Relaxed structures: AlAs0.75Sb0.25/GaAs0.3125P0.375Sb0.3125 on AlAs0.75Sb0.25(001)

Each layer is strained to the substrate's lattice, and an alloy is one quasirandom cell.

Bulk GaAs0.3125P0.375Sb0.3125, strained in its (001) plane (GaAs0.3125P0.375Sb0.3125), relaxed in r2SCAN+rVV10:
{"group": "Pm", "cell": {"a": 8.188, "b": 8.188, "c": 11.275, "beta": 90.0}, "sites": [["As", "1b", 0.2456, 0.5, 0.6953], ["As", "2c", 0.995, 0.2458, 0.4324], ["As", "2c", 0.9973, 0.2468, 0.9417], ["Ga", "1a", 0.0002, 0, 0.0663], ["Ga", "1a", 0.5001, 0, 0.0632], ["Ga", "1a", 0.5227, 0, 0.5752], ["Ga", "1a", 0.9814, 0, 0.562], ["Ga", "1b", 0.0084, 0.5, 0.5554], ["Ga", "1b", 0.4855, 0.5, 0.5678], ["Ga", "1b", 0.5187, 0.5, 0.0549], ["Ga", "1b", 0.983, 0.5, 0.0567], ["Ga", "2c", 0.2388, 0.2286, 0.3067], ["Ga", "2c", 0.2555, 0.2584, 0.8265], ["Ga", "2c", 0.7467, 0.2331, 0.8207], ["Ga", "2c", 0.7587, 0.2512, 0.2957], ["P", "1a", 0.2473, 0, 0.1795], ["P", "1a", 0.7523, 0, 0.1806], ["P", "1a", 0.7543, 0, 0.6961], ["P", "1b", 0.7529, 0.5, 0.1801], ["P", "2c", 0.5048, 0.2473, 0.9422], ["Sb", "1a", 0.2494, 0, 0.6925], ["Sb", "1b", 0.2491, 0.5, 0.1829], ["Sb", "1b", 0.7503, 0.5, 0.6929], ["Sb", "2c", 0.5027, 0.2455, 0.4334]]}

A superlattice of the two layers (24 Al, 25 As, 24 Ga, 9 P and 14 Sb atoms), relaxed in r2SCAN:
96
Lattice="8.1883 0 0 0 8.1883 0 0 0 34.2786" pbc="T T T"
Al 8.183 0.027 0.623
Al 0.038 4.069 0.575
Al 4.107 0.001 0.886
Al 4.016 4.095 0.857
As 1.972 0.022 2.124
As 1.945 4.068 2.141
As 6.221 0.031 2.186
Sb 6.212 4.078 2.248
Al 1.92 6.146 3.48
Al 1.999 2.036 3.573
Al 6.291 6.263 3.667
Al 6.176 1.941 3.752
As 4.027 2.023 5.019
Sb 4.043 6.156 5.016
As 0.06 2.025 5.096
As 0.081 6.162 5.098
Al 0.123 0.004 6.499
Al 3.964 0.096 6.534
Al 3.982 3.99 6.507
Al 0.104 4.089 6.472
As 2.034 0.015 8.011
Sb 6.145 0.013 7.997
As 2.034 4.079 8.003
Sb 6.145 4.079 7.996
Al 2.034 2.031 9.41
Al 2.047 6.158 9.392
Al 6.149 2.047 9.624
Al 6.133 6.14 9.602
As 0.068 2.025 10.887
As 4.022 2.026 10.89
As 0.064 6.164 10.888
As 4.021 6.165 10.889
Al 0.136 4.08 12.222
Al 3.948 4.096 12.233
Al 0.037 0.017 12.318
Al 4.053 0.001 12.328
Sb 6.141 4.079 13.644
As 6.146 0.028 13.685
As 2.038 0.018 13.764
As 2.036 4.075 13.764
Al 1.959 6.144 15.116
Al 6.232 6.225 15.112
Al 2.055 2.041 15.199
Al 6.13 1.981 15.2
As 4.107 2.052 16.626
As 8.176 2.05 16.555
Sb 4.106 6.144 16.628
As 8.177 6.133 16.569
Ga 8.112 0.006 17.923
Ga 8.162 4.079 17.987
Ga 4.214 0.094 18.097
Ga 4.113 4.012 18.138
P 1.98 4.066 19.349
P 6.226 0.019 19.36
P 6.2 4.071 19.392
Sb 2.003 0.016 19.481
Ga 6.266 2.027 20.699
Ga 6.24 6.157 20.665
Ga 1.912 2.241 20.845
Ga 1.936 5.94 20.8
Sb 4.123 2.085 22.207
Sb 4.121 6.1 22.202
As 8.149 6.101 22.24
As 8.145 2.085 22.287
Ga 0.073 8.178 23.636
Ga 8.032 4.103 23.713
Ga 3.977 8.186 23.729
Ga 4.284 4.093 23.814
Sb 2.053 4.098 25.159
P 6.165 4.098 25.196
As 2.025 8.185 25.191
Sb 6.134 8.184 25.167
Ga 6.109 2.193 26.602
Ga 6.107 5.996 26.606
Ga 2.096 1.978 26.67
Ga 2.098 6.21 26.674
P 4.138 2.075 27.977
As 8.161 2.08 27.965
P 4.138 6.113 27.977
As 8.162 6.109 27.965
Ga 4.268 8.186 29.229
Ga 8.021 0 29.252
Ga 0.015 4.095 29.389
Ga 4.091 4.097 29.351
Sb 2.043 8.185 30.606
P 2.038 4.098 30.693
P 6.159 4.097 30.661
P 6.156 8.185 30.682
Ga 6.202 2.06 31.969
Ga 6.21 6.128 31.987
Ga 1.988 2.155 32.054
Ga 1.973 6.035 32.072
As 8.173 2.049 33.453
Sb 4.113 2.052 33.546
Sb 4.109 6.139 33.55
As 8.169 6.139 33.5
